Relaxed point defects in TeMg2O5 (Cmcm)

Each is one defect in a periodic cell, named by the atoms that it adds and removes. Nearby atoms may have rearranged, and its site needn't be the most stable one. Unless it was free, the lattice is the bulk crystal's, which may come from another functional.

Mg in place of one O atom (Mg21O49Te10, charge +4), loosely relaxed in r2SCAN:
80
Lattice="0 0 -9.8924 0 10.1622 0 9.6881 5.0811 0" pbc="T T T"
Mg 5.531 3.72 -9.367
Mg 0.143 8.727 -9.404
Mg 3.941 8.713 -9.351
Mg 1.825 3.692 -9.299
Mg 7.683 8.728 -9.255
O 3.755 3.097 -8.931
O 5.783 8.132 -8.852
O 9.609 8.166 -8.891
O 5.825 5.551 -8.76
O 1.848 5.683 -8.834
O 7.714 10.85 -8.843
O 0.261 0.485 -8.699
O 1.979 8.356 -8.744
O 3.58 10.669 -8.721
O 5.893 12.507 -7.662
O 9.458 12.6 -7.671
Te 1.928 6.889 -7.454
Te 3.836 12.058 -7.466
O 1.901 2.332 -7.393
Te 5.783 6.838 -7.416
Te 9.628 6.954 -7.422
O 3.823 7.247 -7.356
O 7.728 7.234 -7.416
Mg 1.906 9.949 -7.388
Te 7.708 11.824 -7.29
O 0.248 0.458 -6.188
O 3.6 10.636 -6.211
O 5.81 5.556 -6.093
O 1.713 5.651 -6.108
O 1.832 8.299 -6.12
O 7.722 10.51 -6.061
O 3.919 3.062 -5.983
O 5.787 8.123 -5.983
O 9.626 8.107 -5.91
O 7.671 13.127 -5.905
Mg 1.886 3.654 -5.603
Mg 5.788 3.679 -5.576
Mg 9.561 13.796 -5.55
Mg 3.908 8.641 -5.547
Mg 7.689 8.592 -5.502
Mg 9.682 6.469 -4.285
Mg 3.821 11.515 -4.281
Mg 1.868 6.415 -4.205
Mg 5.76 6.421 -4.25
Mg 7.692 11.476 -4.197
O 1.92 1.973 -3.983
O 7.707 7.025 -3.976
O 3.794 7.072 -3.985
O 9.644 12.153 -3.966
O 5.757 12.097 -3.938
O 1.949 4.52 -3.821
O 5.76 4.514 -3.806
O 3.848 9.616 -3.831
O 7.694 9.582 -3.756
O 9.582 14.723 -3.822
Te 1.894 3.211 -2.502
Te 5.751 3.222 -2.489
O 5.761 7.798 -2.487
O 9.65 7.827 -2.512
O 1.873 7.888 -2.46
Te 7.713 8.248 -2.472
Te 3.847 8.326 -2.496
O 7.703 12.891 -2.496
Te 9.618 13.429 -2.501
O 3.836 2.749 -2.442
O 1.843 4.539 -1.204
O 5.756 4.572 -1.211
O 3.912 9.655 -1.196
O 9.564 14.749 -1.19
O 7.695 9.56 -1.148
O 1.882 1.989 -1.005
O 7.719 7.023 -0.988
O 3.811 7.103 -0.98
Mg 7.7 11.446 -0.89
O 5.799 12.211 -0.917
O 9.624 12.226 -0.943
Mg 1.892 6.426 -0.829
Mg 5.78 6.465 -0.702
Mg 9.664 6.483 -0.696
Mg 3.797 11.551 -0.723

Mg in place of one O atom (Mg21O49Te10, charge -2), loosely relaxed in r2SCAN:
80
Lattice="0 0 -9.8924 0 10.1622 0 9.6881 5.0811 0" pbc="T T T"
Mg 0.002 5.12 -9.708
Mg 0.001 8.769 -9.373
Mg 2.1 3.572 -9.206
Mg 5.867 3.676 -9.17
Mg 7.591 8.651 -9.205
Mg 3.826 8.758 -9.175
O 0.002 3.195 -8.959
O 1.947 8.21 -9.007
O 7.747 13.285 -8.994
O 3.946 3.086 -8.88
O 5.745 8.167 -8.881
O 1.862 5.48 -8.776
O 7.831 10.558 -8.773
O 0.007 0.607 -8.737
O 5.811 5.613 -8.722
O 3.883 10.694 -8.724
O 1.953 2.338 -7.453
O 7.741 7.415 -7.452
Te 0.003 1.908 -7.414
Te 5.713 6.916 -7.402
O 3.82 7.391 -7.435
Te 3.977 11.994 -7.401
O 5.868 12.471 -7.438
Te 1.727 6.899 -7.349
Te 7.958 11.973 -7.342
O 0.004 0.602 -6.096
O 2.276 5.59 -6.068
O 5.811 5.596 -6.099
O 3.873 10.675 -6.1
O 7.395 10.667 -6.064
O 0.002 3.203 -5.976
O 3.899 3.067 -5.923
O 5.792 8.151 -5.927
O 1.952 8.263 -5.81
O 7.733 13.342 -5.81
Mg 1.997 3.735 -5.609
Mg 5.84 3.669 -5.582
Mg 3.847 8.747 -5.586
Mg 7.696 8.814 -5.608
Mg 9.687 13.885 -5.474
Mg 0.001 1.458 -4.286
Mg 5.836 6.471 -4.298
Mg 1.945 6.569 -4.333
Mg 3.855 11.55 -4.299
Mg 7.739 11.648 -4.332
O 9.685 12.145 -4.338
O 3.971 7.083 -3.957
O 5.72 12.166 -3.951
O 1.941 2.035 -3.946
O 7.75 7.121 -3.949
O 1.921 4.6 -3.755
O 5.767 4.573 -3.756
O 3.918 9.652 -3.761
O 7.773 9.685 -3.754
O 9.678 14.852 -3.781
O 0 2.735 -2.474
Te 5.78 3.231 -2.458
Te 1.909 3.28 -2.46
Te 3.91 8.311 -2.462
Te 7.78 8.365 -2.46
Te 9.684 13.46 -2.521
O 3.82 2.87 -2.418
O 2.067 7.82 -2.449
O 5.87 7.952 -2.424
O 7.626 12.907 -2.442
O 9.67 14.828 -1.154
O 5.774 4.531 -1.119
O 1.68 4.574 -1.107
O 3.912 9.611 -1.124
O 8.008 9.656 -1.104
O 1.955 2.032 -0.959
O 3.965 7.03 -0.988
O 7.734 7.115 -0.96
O 5.727 12.115 -0.984
Mg -0.001 1.43 -0.667
Mg 5.822 6.44 -0.653
Mg 3.868 11.52 -0.654
Mg 2.014 6.674 -0.584
Mg 7.676 11.753 -0.578
O 0 6.899 -0.486

Mg in place of one O atom (Mg21O49Te10, charge +3, atomic moments summing to 0.8 μB), loosely relaxed in r2SCAN:
80
Lattice="0 0 -9.8924 0 10.1622 0 9.6881 5.0811 0" pbc="T T T"
Mg 0.157 8.698 -9.371
Mg 1.808 3.706 -9.279
Mg 5.516 3.695 -9.336
Mg 3.95 8.725 -9.334
Mg 7.683 8.744 -9.273
O 3.709 3.094 -8.952
O 5.793 8.119 -8.867
O 9.596 8.138 -8.912
O 7.738 10.761 -8.88
O 5.821 5.54 -8.758
O 1.892 5.679 -8.819
O 2.018 8.358 -8.757
O 0.256 0.468 -8.688
O 3.544 10.673 -8.705
O 5.737 12.466 -7.6
O 9.656 12.541 -7.58
Te 3.82 12.075 -7.451
O 1.873 2.35 -7.393
Te 5.773 6.834 -7.419
Te 1.918 6.9 -7.44
Te 9.625 6.947 -7.421
O 7.723 7.215 -7.423
O 3.838 7.26 -7.367
Mg 1.926 9.938 -7.386
Te 7.718 11.918 -7.398
O 0.254 0.458 -6.179
O 3.573 10.646 -6.2
O 7.716 10.584 -6.154
O 1.784 5.649 -6.09
O 5.783 5.55 -6.094
O 1.897 8.314 -6.085
O 5.792 8.126 -5.987
O 3.859 3.071 -5.942
O 9.612 8.116 -5.919
O 7.685 13.156 -5.844
Mg 1.879 3.671 -5.6
Mg 5.779 3.66 -5.579
Mg 7.686 8.673 -5.566
Mg 3.913 8.662 -5.549
Mg 9.583 13.776 -5.543
Mg 5.759 6.42 -4.264
Mg 9.675 6.467 -4.295
Mg 3.806 11.531 -4.294
Mg 7.692 11.512 -4.29
Mg 1.886 6.42 -4.209
O 1.907 1.974 -3.977
O 7.704 7.026 -4.004
O 3.799 7.079 -3.978
O 9.662 12.148 -3.952
O 5.744 12.093 -3.928
O 1.934 4.524 -3.805
O 5.75 4.511 -3.795
O 3.855 9.627 -3.822
O 7.697 9.601 -3.798
O 9.606 14.721 -3.804
Te 1.882 3.208 -2.496
Te 5.749 3.213 -2.481
O 5.764 7.805 -2.51
O 9.641 7.832 -2.53
Te 3.854 8.333 -2.491
Te 7.709 8.254 -2.515
O 7.704 12.887 -2.493
Te 9.621 13.419 -2.488
O 3.825 2.753 -2.429
O 1.883 7.894 -2.438
O 1.819 4.532 -1.193
O 5.753 4.554 -1.192
O 7.686 9.551 -1.189
O 3.929 9.657 -1.185
O 9.557 14.728 -1.163
O 1.86 1.969 -1.02
O 7.715 7.016 -1.029
O 3.83 7.097 -0.989
Mg 7.7 11.429 -0.883
O 5.792 12.196 -0.913
O 9.633 12.208 -0.935
Mg 1.913 6.423 -0.803
Mg 5.791 6.456 -0.701
Mg 9.645 6.472 -0.691
Mg 3.776 11.557 -0.695

Mg in place of one Te atom (Mg21O50Te9, charge -4), loosely relaxed in r2SCAN:
80
Lattice="0 0 -9.8924 0 10.1622 0 9.6881 5.0811 0" pbc="T T T"
O 0.002 3.145 -9.162
Mg 1.843 3.631 -9.189
Mg 5.835 3.707 -9.209
Mg 7.848 8.71 -9.183
Mg 3.858 8.787 -9.211
Mg 9.687 13.92 -9.187
O 3.928 3.101 -8.968
O 5.765 8.183 -8.967
O 1.937 8.137 -8.909
O 7.752 13.212 -8.91
O 9.661 5.53 -8.77
O 1.999 5.591 -8.741
O 5.803 5.631 -8.727
O 3.888 10.712 -8.728
O 7.697 10.669 -8.736
Mg 0.002 1.816 -7.423
O 2.02 2.436 -7.427
Te 1.959 6.898 -7.422
Te 5.88 6.987 -7.421
O 0.001 7.285 -7.423
O 3.875 7.411 -7.422
O 7.673 7.517 -7.417
Te 7.733 11.979 -7.42
Te 3.814 12.065 -7.421
O 5.818 12.493 -7.417
O 0.036 0.449 -6.078
O 1.996 5.587 -6.107
O 5.805 5.63 -6.115
O 3.887 10.712 -6.115
O 7.697 10.671 -6.102
O 3.923 3.102 -5.875
O 1.938 8.129 -5.93
O 5.762 8.181 -5.872
O 7.757 13.218 -5.934
O 0.001 3.144 -5.678
Mg 1.842 3.629 -5.657
Mg 7.847 8.711 -5.655
Mg 0.006 8.841 -5.657
Mg 5.834 3.704 -5.632
Mg 3.855 8.788 -5.632
Mg 0.004 1.474 -4.517
Mg 1.937 6.454 -4.294
Mg 5.818 6.512 -4.311
Mg 7.755 11.536 -4.291
Mg 3.871 11.594 -4.311
O 1.964 1.954 -3.892
O 0.002 6.998 -3.921
O 7.727 7.035 -3.895
O 3.87 7.055 -3.945
O 5.821 12.139 -3.949
O 2.032 4.546 -3.794
O 5.837 4.556 -3.794
O 3.853 9.638 -3.795
O 7.656 9.626 -3.793
O 9.68 14.684 -3.793
O 3.911 2.802 -2.478
O 0.001 2.923 -2.468
Te 1.929 3.238 -2.474
Te 5.819 3.233 -2.475
O 1.956 7.837 -2.475
O 5.779 7.88 -2.477
Te 0 8.316 -2.476
Te 3.871 8.316 -2.476
Te 7.761 8.319 -2.475
O 7.735 12.915 -2.475
O 2.035 4.549 -1.159
O 5.835 4.555 -1.155
O 0.004 9.604 -1.159
O 3.852 9.638 -1.156
O 7.654 9.625 -1.155
O 1.967 1.958 -1.051
O 7.724 7.033 -1.057
O 0.001 7.001 -1.026
O 3.871 7.058 -1.002
O 5.82 12.136 -1.006
Mg 1.936 6.457 -0.66
Mg 7.754 11.533 -0.657
Mg 5.818 6.511 -0.638
Mg 3.874 11.593 -0.64
Mg 9.687 6.559 -0.436

Mg in place of one Te atom (Mg21O50Te9, charge -3, atomic moments summing to 0.9 μB), loosely relaxed in r2SCAN:
80
Lattice="0 0 -9.8924 0 10.1622 0 9.6881 5.0811 0" pbc="T T T"
Mg 1.854 3.63 -9.196
Mg 5.83 3.711 -9.208
Mg 7.837 8.711 -9.194
Mg 0.001 8.757 -9.188
Mg 3.861 8.79 -9.21
O 0.001 3.093 -9.147
O 3.924 3.104 -8.962
O 5.768 8.186 -8.961
O 1.94 8.136 -8.906
O 7.75 13.215 -8.906
O 1.98 5.588 -8.744
O 5.816 5.632 -8.728
O 3.878 10.712 -8.729
O 7.714 10.668 -8.742
O 9.684 5.461 -8.589
Mg 0 1.964 -7.422
O 2.013 2.428 -7.424
Te 1.965 6.891 -7.422
Te 5.888 6.982 -7.42
O 0.002 7.295 -7.422
O 3.879 7.396 -7.422
O 7.677 7.511 -7.419
Te 7.729 11.972 -7.421
Te 3.802 12.063 -7.422
O 5.812 12.476 -7.419
O 0.01 0.379 -6.255
O 1.979 5.587 -6.101
O 5.816 5.631 -6.113
O 3.876 10.712 -6.115
O 7.714 10.668 -6.099
O 3.922 3.104 -5.881
O 1.941 8.133 -5.935
O 5.767 8.185 -5.879
O 7.751 13.216 -5.936
O 0.002 3.092 -5.696
Mg 0.002 8.757 -5.657
Mg 1.853 3.63 -5.65
Mg 5.83 3.709 -5.632
Mg 7.838 8.711 -5.647
Mg 3.86 8.791 -5.633
Mg 0.001 1.452 -4.544
Mg 1.935 6.453 -4.285
Mg 5.806 6.517 -4.309
Mg 7.756 11.533 -4.283
Mg 3.884 11.598 -4.31
O 1.958 1.94 -3.907
O 7.732 7.021 -3.909
O 0.001 7.06 -3.923
O 3.855 7.064 -3.933
O 5.836 12.147 -3.935
O 2.003 4.535 -3.793
O 5.818 4.566 -3.797
O 3.871 9.647 -3.798
O 7.686 9.615 -3.789
O 9.687 14.736 -3.821
O 3.901 2.795 -2.477
O 0.002 2.877 -2.47
Te 1.921 3.219 -2.475
Te 5.811 3.253 -2.475
O 1.937 7.903 -2.475
O 5.79 7.876 -2.475
Te 3.879 8.334 -2.475
Te 7.771 8.296 -2.474
Te 0.002 8.369 -2.476
O 7.754 12.984 -2.475
O 2.006 4.537 -1.16
O 5.817 4.565 -1.152
O 3.871 9.647 -1.153
O 7.683 9.615 -1.158
O 0.002 9.656 -1.132
O 1.96 1.943 -1.04
O 7.73 7.02 -1.04
O 0.001 7.062 -1.027
O 3.855 7.066 -1.016
O 5.836 12.145 -1.018
Mg 1.934 6.454 -0.667
Mg 7.756 11.534 -0.665
Mg 5.806 6.516 -0.64
Mg 3.885 11.598 -0.641
Mg 0.001 1.454 -0.409

Te in place of one O atom (Mg20O49Te11, charge +2), loosely relaxed in r2SCAN:
80
Lattice="0 0 -9.8924 0 10.1622 0 9.6881 5.0811 0" pbc="T T T"
Mg 2.017 3.647 -9.334
Mg 3.901 8.818 -9.304
Mg 7.605 8.799 -9.292
Mg 9.602 13.374 -9.301
Mg 5.846 3.718 -9.24
O 9.634 8.414 -9.06
O 3.967 3.094 -8.977
O 2.002 8.065 -8.943
O 5.703 8.151 -8.924
O 7.719 13.208 -8.878
O 2.231 5.512 -8.793
O 3.873 10.739 -8.752
O 7.465 10.667 -8.782
O 5.853 5.634 -8.733
O 0.016 6.887 -7.772
Te 9.633 7.254 -7.564
O 1.991 2.638 -7.48
Te 1.945 6.748 -7.49
O 7.676 7.591 -7.464
Te 1.194 9.868 -7.504
Te 5.773 6.941 -7.416
Te 7.707 11.921 -7.447
Te 3.892 12.087 -7.44
O 3.805 7.357 -7.264
O 5.82 12.489 -7.343
O 1.695 8.328 -6.221
O 5.894 5.628 -6.112
O 3.84 10.745 -6.128
O 7.74 10.656 -6.107
O 1.893 5.688 -6.007
O 7.839 13.198 -5.993
O 0.198 0.349 -5.923
O 3.917 3.142 -5.927
O 5.764 8.187 -5.937
O 9.664 8.212 -5.935
Mg 1.989 3.713 -5.637
Mg 5.863 3.69 -5.621
Mg 3.89 8.798 -5.614
Mg 7.677 8.766 -5.6
Mg 9.502 13.827 -5.219
Mg 0.02 1.474 -4.303
Mg 5.775 6.51 -4.306
Mg 3.904 11.618 -4.311
Mg 7.749 11.553 -4.291
Mg 1.891 6.432 -4.127
O 1.948 1.986 -3.969
O 3.779 7.142 -4.007
O 7.742 7.105 -4.026
O 5.853 12.195 -3.964
O 0.002 7.193 -3.912
O 1.912 4.539 -3.825
O 5.839 4.589 -3.803
O 3.816 9.687 -3.826
O 7.778 9.663 -3.814
O 9.593 14.859 -3.509
O 5.787 7.896 -2.586
O 3.871 2.809 -2.507
Te 1.951 3.234 -2.514
Te 5.811 3.279 -2.485
O 9.678 7.877 -2.534
Te 7.717 8.331 -2.535
Te 3.866 8.38 -2.51
O 1.904 7.907 -2.397
O 7.768 12.977 -2.405
Te 9.669 13.438 -2.329
O 1.954 4.554 -1.218
O 5.806 4.575 -1.16
O 7.66 9.612 -1.203
O 3.88 9.683 -1.191
O 7.727 7.042 -1.078
O 3.896 7.101 -1.067
O 5.797 12.162 -1.056
O 1.909 1.987 -1.013
Mg 9.654 6.472 -1.007
O 9.678 12.065 -0.975
O 0.013 9.592 -0.885
Mg 2.026 6.434 -0.72
Mg 5.791 6.479 -0.68
Mg 7.647 11.5 -0.717
Mg 3.898 11.605 -0.683

Te in place of one O atom (Mg20O49Te11, charge +4), loosely relaxed in r2SCAN:
80
Lattice="0 0 -9.8924 0 10.1622 0 9.6881 5.0811 0" pbc="T T T"
Mg 1.923 3.625 -9.391
Mg 3.891 8.743 -9.385
Mg 5.89 3.77 -9.328
Mg 7.589 8.858 -9.318
Mg 9.648 13.449 -9.313
O 9.617 8.221 -9.112
O 3.935 3.22 -8.964
O 1.97 8.123 -8.883
O 5.694 8.201 -8.917
O 1.936 5.513 -8.805
O 5.898 5.666 -8.785
O 7.725 10.75 -8.793
O 7.751 13.329 -8.79
O 3.841 10.741 -8.735
Te 9.432 7.09 -7.614
O 1.98 2.234 -7.511
Te 1.942 6.77 -7.491
Te 5.752 6.941 -7.453
O 0.049 7.319 -7.472
O 7.619 7.666 -7.488
Te 3.934 12.182 -7.535
Te 7.769 11.986 -7.417
O 3.812 7.278 -7.348
O 5.807 12.391 -7.345
Te 1.831 10.062 -7.108
O 3.462 10.588 -6.206
O 5.883 5.624 -6.149
O 1.943 8.356 -6.096
O 7.798 10.686 -6.115
O 1.876 5.675 -6.032
O 9.65 8.103 -6.029
O 5.761 8.177 -5.964
O 0.483 0.298 -5.891
O 3.878 3.031 -5.933
O 7.761 13.237 -5.94
Mg 1.9 3.655 -5.629
Mg 5.853 3.7 -5.606
Mg 7.679 8.786 -5.611
Mg 3.946 8.577 -5.464
Mg 9.539 13.744 -5.291
Mg 5.806 6.469 -4.296
Mg 9.686 6.536 -4.261
Mg 7.738 11.56 -4.27
Mg 3.868 11.592 -4.221
Mg 1.883 6.412 -4.121
O 1.93 1.978 -3.985
O 3.789 7.105 -3.977
O 7.737 7.111 -4.035
O 1.903 4.518 -3.857
O 0.002 7.181 -3.911
O 5.821 12.161 -3.949
O 5.797 4.565 -3.829
O 3.872 9.666 -3.834
O 7.759 9.664 -3.831
O 9.546 14.835 -3.581
O 5.77 7.872 -2.561
O 3.861 2.781 -2.511
Te 1.937 3.236 -2.528
Te 5.801 3.28 -2.495
O 9.674 7.888 -2.538
Te 7.702 8.345 -2.541
Te 3.86 8.371 -2.496
O 1.902 7.929 -2.422
O 7.753 12.969 -2.41
Te 9.656 13.469 -2.352
O 1.952 4.563 -1.245
O 5.793 4.615 -1.217
O 7.629 9.645 -1.225
O 3.869 9.699 -1.205
O 7.719 7.074 -1.085
O 1.915 2.003 -1.018
Mg 9.644 6.536 -0.972
O 3.861 7.13 -1.015
O 9.679 12.125 -0.962
O 5.792 12.222 -0.989
O 0.004 9.643 -0.913
Mg 1.975 6.428 -0.755
Mg 7.673 11.525 -0.761
Mg 3.883 11.597 -0.762
Mg 5.795 6.507 -0.73

Te in place of one O atom (Mg20O49Te11, charge +6), loosely relaxed in r2SCAN:
80
Lattice="0 0 -9.8924 0 10.1622 0 9.6881 5.0811 0" pbc="T T T"
Mg 2.344 3.604 -9.293
Mg 7.348 8.683 -9.294
Mg 5.892 3.736 -9.215
Mg 3.8 8.817 -9.213
Mg 0.001 8.834 -9.031
O 1.946 8.077 -8.867
O 7.744 13.158 -8.866
O 0.003 0.711 -8.844
O 4.068 3.112 -8.789
O 1.69 5.514 -8.776
O 5.915 5.646 -8.796
O 5.624 8.192 -8.79
O 8.004 10.594 -8.775
O 3.782 10.729 -8.796
O 1.759 2.484 -7.641
O 7.931 7.563 -7.644
Te 5.751 6.851 -7.418
O 0.001 7.398 -7.4
Te 3.941 11.933 -7.417
Te 0.001 1.737 -7.305
Te 1.91 6.902 -7.334
O 3.826 7.159 -7.349
Te 7.781 11.984 -7.333
O 5.865 12.244 -7.343
O 0.002 0.364 -6.132
O 1.836 5.54 -6.116
O 5.933 5.529 -6.146
O 3.758 10.609 -6.147
O 7.853 10.622 -6.114
O 3.837 3.009 -5.966
O 5.852 8.091 -5.967
O 1.943 8.12 -5.881
O 7.75 13.201 -5.878
O 0 2.935 -5.811
Mg 5.801 3.626 -5.577
Mg 1.935 3.655 -5.638
Mg 3.891 8.707 -5.576
Mg 7.755 8.736 -5.638
Mg 0.002 8.667 -5.545
Mg 0.002 1.386 -4.3
Mg 1.981 6.439 -4.259
Mg 5.82 6.419 -4.329
Mg 3.869 11.5 -4.33
Mg 7.709 11.52 -4.258
O 0.002 7.04 -3.962
O 1.96 1.902 -3.886
O 7.731 6.983 -3.887
O 3.91 7.07 -3.913
O 5.78 12.149 -3.912
O 1.939 4.521 -3.802
O 5.758 4.542 -3.796
O 3.927 9.624 -3.796
O 7.751 9.602 -3.801
O 0 9.674 -3.766
Te 0.001 8.322 -2.568
O 0.001 2.767 -2.471
Te 1.933 3.211 -2.524
Te 5.777 3.261 -2.476
Te 3.915 8.343 -2.476
Te 7.759 8.291 -2.524
O 1.869 7.78 -2.391
O 7.821 12.857 -2.394
O 3.829 2.91 -2.323
O 5.862 7.989 -2.329
O 5.972 4.541 -1.157
O 1.726 4.685 -1.169
O 3.723 9.622 -1.155
O 7.964 9.767 -1.169
O 9.684 14.458 -1.05
O 3.949 7.065 -1.027
O 5.743 12.147 -1.025
Mg 0.001 1.226 -0.867
O 1.891 2.143 -0.898
O 7.799 7.223 -0.899
Mg 5.832 6.445 -0.739
O 0.002 6.669 -0.671
Mg 3.859 11.527 -0.739
Mg 2.113 6.718 -0.634
Mg 7.579 11.797 -0.633
Te 0.001 4.911 -0.014

Te in place of one O atom (Mg20O49Te11, charge +8), loosely relaxed in r2SCAN:
80
Lattice="0 0 -9.8924 0 10.1622 0 9.6881 5.0811 0" pbc="T T T"
O -0.001 3.346 -9.193
Mg 2.112 3.395 -9.245
Mg 5.78 3.75 -9.192
Mg 7.575 8.479 -9.245
Mg 3.907 8.831 -9.192
Mg 0.004 9.031 -9.067
O 0.007 0.804 -8.811
O 3.94 3.128 -8.801
O 6.008 5.649 -8.771
O 1.734 8.034 -8.792
O 5.748 8.21 -8.797
O 3.682 10.73 -8.77
O 7.962 13.118 -8.789
O 1.533 5.484 -8.705
O 8.153 10.567 -8.708
O 3.85 7.232 -7.554
O 5.84 12.32 -7.558
O 1.869 2.38 -7.457
O 7.822 7.459 -7.46
Te 5.853 6.874 -7.407
Te 3.838 11.957 -7.408
Te 0.002 1.832 -7.286
Te 2.05 6.859 -7.337
Te 7.638 11.943 -7.337
O 0 0.474 -6.101
O 1.912 5.561 -6.068
O 5.82 5.569 -6.117
O 7.772 10.642 -6.07
O 3.877 10.652 -6.117
O 3.913 3.042 -5.956
O 5.776 8.12 -5.954
O 1.786 8.151 -6.015
O 7.903 13.229 -6.01
O -0.001 3.096 -5.879
Mg 1.988 3.637 -5.573
Mg 7.7 8.719 -5.572
Mg 5.792 3.717 -5.521
Mg 3.899 8.798 -5.523
Mg 0.002 8.84 -5.424
Mg 0 1.467 -4.308
Mg 5.759 6.503 -4.321
Mg 3.93 11.583 -4.32
Mg 1.932 6.491 -4.175
Mg 7.757 11.574 -4.176
O 1.964 2.007 -4.015
O 7.725 7.088 -4.013
O 0.002 7.175 -3.955
O 3.836 7.166 -3.93
O 5.852 12.248 -3.931
O 5.843 4.633 -3.758
O 3.84 9.713 -3.759
O 1.921 4.595 -3.729
O 7.765 9.678 -3.729
O 0.001 9.791 -3.699
Te 1.939 3.194 -2.557
Te 7.749 8.278 -2.556
O 0 2.745 -2.504
Te 5.786 3.334 -2.46
Te 0 8.424 -2.517
Te 3.901 8.415 -2.46
O 3.851 2.912 -2.425
O 1.86 7.866 -2.354
O 5.837 7.995 -2.426
O 7.827 12.947 -2.356
O 5.883 4.573 -1.107
O 1.577 4.672 -1.097
O 3.801 9.654 -1.107
O 8.11 9.755 -1.099
O 1.946 2.093 -0.993
O 3.934 7.121 -1.003
O 7.742 7.176 -0.992
O 5.755 12.202 -1.003
O 9.682 14.596 -1.036
Mg -0.001 1.36 -0.832
Mg 5.803 6.469 -0.717
Mg 2.102 6.747 -0.67
O 0.001 6.819 -0.718
Mg 3.885 11.551 -0.716
Mg 7.588 11.83 -0.671
Te -0.001 5.073 -0.026

Te in place of one O atom (Mg20O49Te11, charge -2), loosely relaxed in r2SCAN:
80
Lattice="0 0 -9.8924 0 10.1622 0 9.6881 5.0811 0" pbc="T T T"
Mg 2.421 3.851 -9.395
Mg 7.24 8.96 -9.435
Mg 5.876 3.684 -9.229
Mg 0.004 8.767 -9.247
Mg 3.821 8.766 -9.221
O 0.01 0.512 -8.878
O 4.045 3 -8.926
O 5.658 8.078 -8.911
O 1.921 8.187 -8.913
O 7.777 13.266 -8.919
O 2.625 5.753 -8.802
Te 9.671 9.456 -8.767
O 7.028 10.845 -8.82
O 5.779 5.567 -8.695
O 3.922 10.651 -8.696
Te 7.694 11.965 -7.459
Te 0.004 1.745 -7.387
O 2.073 2.19 -7.351
Te 1.997 6.896 -7.447
Te 5.768 6.873 -7.351
O 0.01 7.367 -7.44
Te 3.924 11.964 -7.357
O 7.624 7.216 -7.292
O 3.874 7.495 -7.281
O 5.816 12.58 -7.275
O 1.978 5.549 -6.162
O 7.7 10.621 -6.169
O 0.03 0.352 -6.133
O 5.647 5.545 -6.056
O 4.019 10.633 -6.061
O 1.93 8.105 -5.911
O 7.767 13.178 -5.919
O 3.867 3.034 -5.815
O 5.818 8.117 -5.821
Mg 1.891 3.617 -5.683
Mg 7.805 8.685 -5.694
O 0.007 2.92 -5.604
Mg 5.811 3.638 -5.575
Mg 0.002 8.64 -5.623
Mg 3.882 8.725 -5.576
Mg 0.007 1.336 -4.34
Mg 1.94 6.429 -4.336
Mg 5.798 6.489 -4.281
Mg 7.752 11.505 -4.345
Mg 3.89 11.573 -4.282
O 0.002 6.997 -3.98
O 3.847 7.057 -3.958
O 5.845 12.138 -3.962
O 1.916 4.488 -3.875
O 7.782 9.561 -3.893
O 1.926 1.854 -3.811
O 5.843 4.558 -3.787
O 7.768 6.93 -3.818
O 3.853 9.64 -3.785
O 9.686 14.651 -3.841
O 3.898 2.786 -2.554
O 5.794 7.862 -2.557
Te 1.962 3.243 -2.502
Te 5.817 3.241 -2.488
O 1.948 7.852 -2.454
Te 0 8.29 -2.496
Te 3.878 8.323 -2.485
Te 7.731 8.324 -2.514
O 7.745 12.93 -2.454
O 0.001 2.87 -2.347
O 2.247 4.648 -1.308
O 7.436 9.743 -1.338
O 5.821 4.56 -1.158
O 3.872 9.64 -1.153
O 9.684 14.712 -1.198
O 0.003 7.015 -1
O 3.902 7.088 -1.022
O 7.696 7.173 -0.951
O 5.792 12.17 -1.028
O 1.992 2.08 -0.949
Mg 0 1.407 -0.736
Mg 1.98 6.517 -0.683
Mg 7.714 11.604 -0.69
Mg 5.779 6.46 -0.606
Mg 3.915 11.544 -0.606

Te in place of one O atom (Mg20O49Te11, charge -4), loosely relaxed in r2SCAN:
80
Lattice="0 0 -9.8924 0 10.1622 0 9.6881 5.0811 0" pbc="T T T"
Mg 7.217 8.909 -9.289
Mg 5.975 3.647 -9.219
Mg 2.391 3.865 -9.221
Mg 3.839 8.842 -9.208
O 7.793 13.176 -9.239
Mg 9.66 13.8 -9.217
O 4.094 3.016 -8.989
O 5.589 7.987 -8.985
O 2.011 8.161 -9.05
O 0.039 0.499 -8.872
Te 9.616 9.743 -8.767
O 6.627 10.7 -8.811
O 5.825 5.534 -8.673
O 2.697 5.775 -8.67
O 3.734 10.708 -8.662
O 2.102 2.462 -7.456
Te 0.009 1.794 -7.433
Te 5.762 6.865 -7.361
Te 2.013 7.026 -7.404
O 7.585 7.384 -7.441
O 0.247 7.641 -7.416
Te 7.626 11.681 -7.449
Te 3.933 12.055 -7.365
O 5.798 12.636 -7.27
O 3.915 7.578 -7.242
O 0.036 0.424 -6.149
O 5.714 5.535 -6.064
O 1.961 5.646 -6.122
O 3.922 10.707 -6.066
O 7.219 10.488 -6.002
O 3.858 3.086 -5.788
O 5.833 8.048 -5.776
O 2.043 8.184 -5.792
Mg 1.879 3.722 -5.655
O 7.765 13.148 -5.684
Mg 9.657 13.738 -5.657
O 0.009 2.993 -5.593
Mg 5.893 3.618 -5.551
Mg 7.785 8.69 -5.584
Mg 3.948 8.79 -5.548
Mg 0.025 1.37 -4.358
Mg 7.706 11.56 -4.37
Mg 1.972 6.511 -4.313
Mg 5.822 6.488 -4.276
Mg 3.867 11.618 -4.271
O 0.028 6.991 -3.973
O 3.897 7.07 -3.945
O 5.789 12.149 -3.93
O 1.916 1.898 -3.784
O 1.93 4.543 -3.801
O 5.804 4.576 -3.767
O 7.792 6.967 -3.815
O 0.029 9.593 -3.841
O 7.855 9.596 -3.779
O 3.945 9.673 -3.757
O 3.876 2.82 -2.52
Te 5.825 3.244 -2.481
O 5.82 7.847 -2.526
O 1.975 7.908 -2.524
Te 0.004 8.272 -2.53
Te 3.894 8.324 -2.479
O 7.749 12.969 -2.512
Te 1.97 3.272 -2.441
Te 7.748 8.323 -2.446
O 0.016 2.89 -2.285
O 2.248 4.628 -1.191
O 0.06 9.582 -1.211
O 7.395 9.674 -1.23
O 5.806 4.548 -1.148
O 0.04 6.956 -1.142
O 3.897 7.039 -1.084
O 3.895 9.641 -1.144
O 5.782 12.117 -1.106
O 7.732 7.087 -0.952
O 1.977 2.054 -0.929
Mg 0.024 1.329 -0.76
Mg 5.77 6.44 -0.594
Mg 1.994 6.524 -0.597
Mg 3.922 11.569 -0.585
Mg 7.681 11.574 -0.582
